Relaxed structures: Fm-3m TiC(100) on I4/mmm ZrH2(101)

9 cells of TiC(100) on 8 of ZrH2(101), with [013] along [11-1]; the film is strained by −2.5% and −3.2% in the plane and +1.5% along its normal. The learned potential PET-MAD placed the film on the substrate, for up to three pairs of terminations. DFT then relaxed up to 6 Å on each side of the interface, with the rest of the substrate held and the rest of the film rigid, and the same atoms of each slab alone.

The interface (54 C, 64 H, 54 Ti and 32 Zr atoms), relaxed in r2SCAN+rVV10:
204
Lattice="-6.6601 0 0 2.5991 -11.9277 0 0 0 35.84" pbc="T T F"
H -3.131 -10.439 6.633
H 0.199 -10.439 6.633
H -4.613 -7.457 6.633
H -1.283 -7.457 6.633
H -2.765 -4.475 6.633
H 0.565 -4.475 6.633
H -4.248 -1.493 6.633
H -0.918 -1.493 6.633
Zr -1.434 -9.432 7.497
Zr 1.896 -9.432 7.497
Zr -2.916 -6.45 7.497
Zr 0.414 -6.45 7.497
Zr -4.399 -3.468 7.497
Zr -1.069 -3.468 7.497
Zr -5.881 -0.486 7.497
Zr -2.551 -0.486 7.497
H -1.632 -11.375 8.157
H 1.698 -11.375 8.157
H -3.114 -8.393 8.157
H 0.216 -8.393 8.157
H -4.596 -5.411 8.157
H -1.266 -5.411 8.157
H -6.079 -2.429 8.157
H -2.749 -2.429 8.157
H -1.66 -9.294 9.526
H 1.67 -9.294 9.526
H -3.143 -6.312 9.526
H 0.187 -6.312 9.526
H -4.625 -3.33 9.526
H -1.295 -3.33 9.526
H -6.107 -0.348 9.526
H -2.777 -0.348 9.526
Zr -1.851 -11.238 10.284
Zr 1.479 -11.238 10.284
Zr -3.333 -8.256 10.284
Zr -0.003 -8.256 10.284
Zr -4.815 -5.274 10.284
Zr -1.485 -5.274 10.284
Zr -2.967 -2.292 10.284
Zr 0.363 -2.292 10.284
H -3.514 -10.207 10.966
H -0.184 -10.207 10.966
H -4.997 -7.225 10.966
H -1.667 -7.225 10.966
H -3.149 -4.243 10.966
H 0.181 -4.243 10.966
H -4.631 -1.261 10.966
H -1.301 -1.261 10.966
H -2.017 -11.134 12.349
H -3.498 -8.149 12.347
H -3.129 -2.179 12.347
H 1.321 -11.122 12.364
H -0.162 -8.131 12.359
H -4.975 -5.166 12.35
H -1.641 -5.155 12.351
H 0.208 -2.188 12.352
Zr -3.67 -10.089 13.048
Zr -0.369 -10.074 13.011
Zr -1.843 -7.094 13.027
Zr 1.504 -7.104 13.046
Zr -3.312 -4.124 13.048
Zr -1.468 -1.138 13.039
Zr 0.02 -4.131 13.06
Zr -4.794 -1.139 13.061
H -1.978 -9.053 13.729
H 1.328 -9.087 13.746
H -3.467 -6.093 13.733
H -4.953 -3.12 13.737
H -1.624 -3.101 13.733
H -3.095 -0.099 13.731
H -0.148 -6.105 13.763
H -6.445 -0.127 13.775
H -3.698 -10.089 15.127
H -0.422 -10.026 15.075
H -1.865 -7.075 15.09
H 1.453 -7.068 15.126
H -3.314 -4.138 15.102
H -0.08 -4.075 15.144
H -4.853 -1.167 15.139
H -1.538 -1.047 15.116
H 1.151 -11.018 15.77
H -0.343 -7.993 15.785
Zr -0.567 -11.895 15.903
Zr -1.975 -9.013 15.921
Zr 1.28 -9.046 15.882
Zr -3.427 -6.139 15.91
Zr -0.249 -6.005 15.926
Zr -4.944 -3.226 15.868
Zr -1.755 -2.901 15.868
Zr -6.479 -0.15 15.94
H -2.273 -10.98 16.448
H -3.69 -8.102 16.428
H -5.137 -5.213 16.433
H -1.934 -4.889 16.362
H 0.049 -2.267 16.412
H -3.467 -1.944 16.418
C 2.068 -10.319 17.97
C 0.754 -7.669 17.987
C -0.602 -11.672 18.226
C -1.927 -8.997 18.22
C -3.256 -6.329 18.229
C -0.538 -5.066 18.245
C -4.585 -3.648 18.229
C -1.87 -2.417 18.244
C -5.893 -0.987 18.234
Ti -2.592 -10.979 18.405
Ti 0.053 -9.684 18.383
Ti -3.918 -8.315 18.382
Ti -1.257 -7.025 18.408
Ti -5.229 -5.649 18.405
Ti -2.545 -4.375 18.368
Ti 0.108 -3.007 18.403
Ti -3.873 -1.717 18.39
Ti -1.23 -0.4 18.422
Ti -0.604 -11.65 20.532
C -2.602 -10.978 20.483
C 0.076 -9.661 20.462
Ti -1.923 -8.997 20.528
C -3.923 -8.336 20.471
C -1.242 -7.019 20.475
Ti -3.242 -6.343 20.521
C -5.23 -5.686 20.482
Ti -0.562 -5.027 20.513
C -2.561 -4.364 20.474
Ti -4.552 -3.689 20.514
C 0.109 -3.03 20.481
Ti -1.886 -2.381 20.521
C -3.878 -1.708 20.48
Ti -5.873 -1.036 20.52
C -1.214 -0.378 20.48
Ti 2.068 -10.315 20.56
Ti 0.757 -7.675 20.553
C -0.603 -11.646 22.674
Ti -2.594 -10.985 22.695
C 2.07 -10.321 22.663
Ti 0.071 -9.66 22.7
C -1.918 -8.996 22.675
Ti -3.91 -8.331 22.697
C 0.752 -7.67 22.662
Ti -1.244 -7.006 22.693
C -3.236 -6.347 22.672
Ti -5.229 -5.68 22.69
C -0.565 -5.022 22.673
Ti -2.559 -4.359 22.683
C -4.555 -3.695 22.672
Ti 0.113 -3.034 22.684
C -1.883 -2.37 22.673
Ti -3.878 -1.709 22.688
C -5.873 -1.044 22.674
Ti -1.207 -0.387 22.696
Ti -0.602 -11.646 24.861
C -2.594 -10.985 24.875
Ti 2.069 -10.321 24.861
C 0.077 -9.66 24.875
Ti -1.92 -8.996 24.861
C -3.912 -8.335 24.875
Ti 0.751 -7.671 24.861
C -1.241 -7.009 24.875
Ti -3.237 -6.345 24.861
C -5.23 -5.684 24.875
Ti -0.566 -5.02 24.861
C -2.558 -4.359 24.875
Ti -4.555 -3.695 24.861
C 0.113 -3.034 24.875
Ti -1.884 -2.369 24.861
C -3.876 -1.708 24.875
Ti -5.873 -1.044 24.861
C -1.205 -0.383 24.875
Ti -2.595 -10.984 27.032
Ti 0.076 -9.658 27.032
Ti -3.913 -8.333 27.032
Ti -1.242 -7.008 27.032
Ti -5.23 -5.682 27.032
Ti -2.559 -4.357 27.032
Ti 0.112 -3.032 27.032
Ti -3.877 -1.706 27.032
Ti -1.206 -0.381 27.032
C -0.602 -11.648 27.055
C 2.07 -10.323 27.055
C -1.919 -8.997 27.055
C 0.752 -7.672 27.055
C -3.237 -6.347 27.055
C -0.566 -5.021 27.055
C -4.554 -3.696 27.055
C -1.883 -2.371 27.055
C -5.872 -1.046 27.055
Ti -0.601 -11.648 29.155
Ti 2.07 -10.322 29.155
Ti -1.919 -8.997 29.155
Ti 0.753 -7.672 29.155
Ti -3.236 -6.346 29.155
Ti -0.565 -5.021 29.155
Ti -4.554 -3.696 29.155
Ti -1.883 -2.37 29.155
Ti -5.872 -1.045 29.155
C -2.595 -10.984 29.269
C 0.076 -9.659 29.269
C -3.913 -8.334 29.269
C -1.242 -7.008 29.269
C -5.23 -5.683 29.269
C -2.559 -4.358 29.269
C 0.112 -3.032 29.269
C -3.877 -1.707 29.269
C -1.206 -0.382 29.269

The strained slab of Fm-3m TiC(100) alone (54 C and 54 Ti atoms), relaxed in r2SCAN+rVV10:
108
Lattice="-6.6601 0 0 2.5991 -11.9277 0 0 0 24" pbc="T T F"
C -0.587 -11.648 6.484
C 2.084 -10.322 6.484
C -1.905 -8.997 6.484
C 0.766 -7.672 6.484
C -3.222 -6.346 6.484
C -0.551 -5.021 6.484
C -4.54 -3.696 6.484
C -1.869 -2.37 6.484
C -5.858 -1.045 6.484
Ti -2.582 -10.985 6.597
Ti 0.09 -9.66 6.597
Ti -3.899 -8.335 6.597
Ti -1.228 -7.009 6.597
Ti -5.217 -5.684 6.597
Ti -2.546 -4.359 6.597
Ti 0.126 -3.033 6.597
Ti -3.863 -1.708 6.597
Ti -1.192 -0.383 6.597
Ti -0.587 -11.648 8.744
C -2.582 -10.985 8.704
Ti 2.084 -10.322 8.744
C 0.09 -9.66 8.704
Ti -1.905 -8.997 8.744
C -3.899 -8.335 8.704
Ti 0.766 -7.672 8.744
C -1.228 -7.009 8.704
Ti -3.222 -6.346 8.744
C -5.217 -5.684 8.704
Ti -0.551 -5.021 8.744
C -2.546 -4.359 8.704
Ti -4.54 -3.696 8.744
C 0.126 -3.033 8.704
Ti -1.869 -2.371 8.744
C -3.863 -1.708 8.704
Ti -5.858 -1.045 8.744
C -1.192 -0.383 8.704
C -0.587 -11.648 10.896
Ti -2.581 -10.985 10.914
C 2.084 -10.322 10.896
Ti 0.09 -9.66 10.914
C -1.905 -8.997 10.896
Ti -3.899 -8.335 10.914
C 0.766 -7.672 10.896
Ti -1.228 -7.009 10.913
C -3.223 -6.347 10.895
Ti -5.217 -5.684 10.914
C -0.551 -5.021 10.896
Ti -2.546 -4.359 10.914
C -4.54 -3.696 10.896
Ti 0.126 -3.033 10.914
C -1.869 -2.371 10.896
Ti -3.863 -1.708 10.914
C -5.858 -1.045 10.896
Ti -1.192 -0.383 10.913
Ti -0.588 -11.647 13.088
C -2.58 -10.986 13.102
Ti 2.083 -10.322 13.088
C 0.091 -9.661 13.102
Ti -1.906 -8.997 13.088
C -3.898 -8.335 13.102
Ti 0.766 -7.671 13.088
C -1.227 -7.01 13.102
Ti -3.223 -6.346 13.088
C -5.215 -5.685 13.102
Ti -0.552 -5.021 13.088
C -2.544 -4.359 13.102
Ti -4.541 -3.695 13.088
C 0.127 -3.034 13.102
Ti -1.87 -2.37 13.088
C -3.862 -1.709 13.102
Ti -5.858 -1.045 13.088
C -1.19 -0.384 13.102
C -0.587 -11.649 15.282
Ti -2.581 -10.984 15.259
C 2.084 -10.323 15.282
Ti 0.09 -9.659 15.259
C -1.905 -8.998 15.282
Ti -3.899 -8.334 15.259
C 0.766 -7.673 15.282
Ti -1.227 -7.008 15.259
C -3.223 -6.348 15.282
Ti -5.216 -5.683 15.259
C -0.551 -5.022 15.282
Ti -2.545 -4.358 15.259
C -4.54 -3.697 15.282
Ti 0.126 -3.032 15.259
C -1.869 -2.372 15.282
Ti -3.863 -1.707 15.259
C -5.858 -1.046 15.282
Ti -1.191 -0.382 15.259
Ti -0.587 -11.648 17.382
Ti 2.084 -10.323 17.382
Ti -1.905 -8.998 17.382
Ti 0.767 -7.672 17.382
Ti -3.222 -6.347 17.382
Ti -0.551 -5.022 17.382
Ti -4.54 -3.696 17.382
Ti -1.869 -2.371 17.382
Ti -5.857 -1.046 17.382
C -2.581 -10.985 17.496
C 0.09 -9.66 17.496
C -3.899 -8.334 17.496
C -1.227 -7.009 17.496
C -5.216 -5.684 17.496
C -2.545 -4.359 17.496
C 0.126 -3.033 17.496
C -3.863 -1.708 17.496
C -1.191 -0.383 17.496
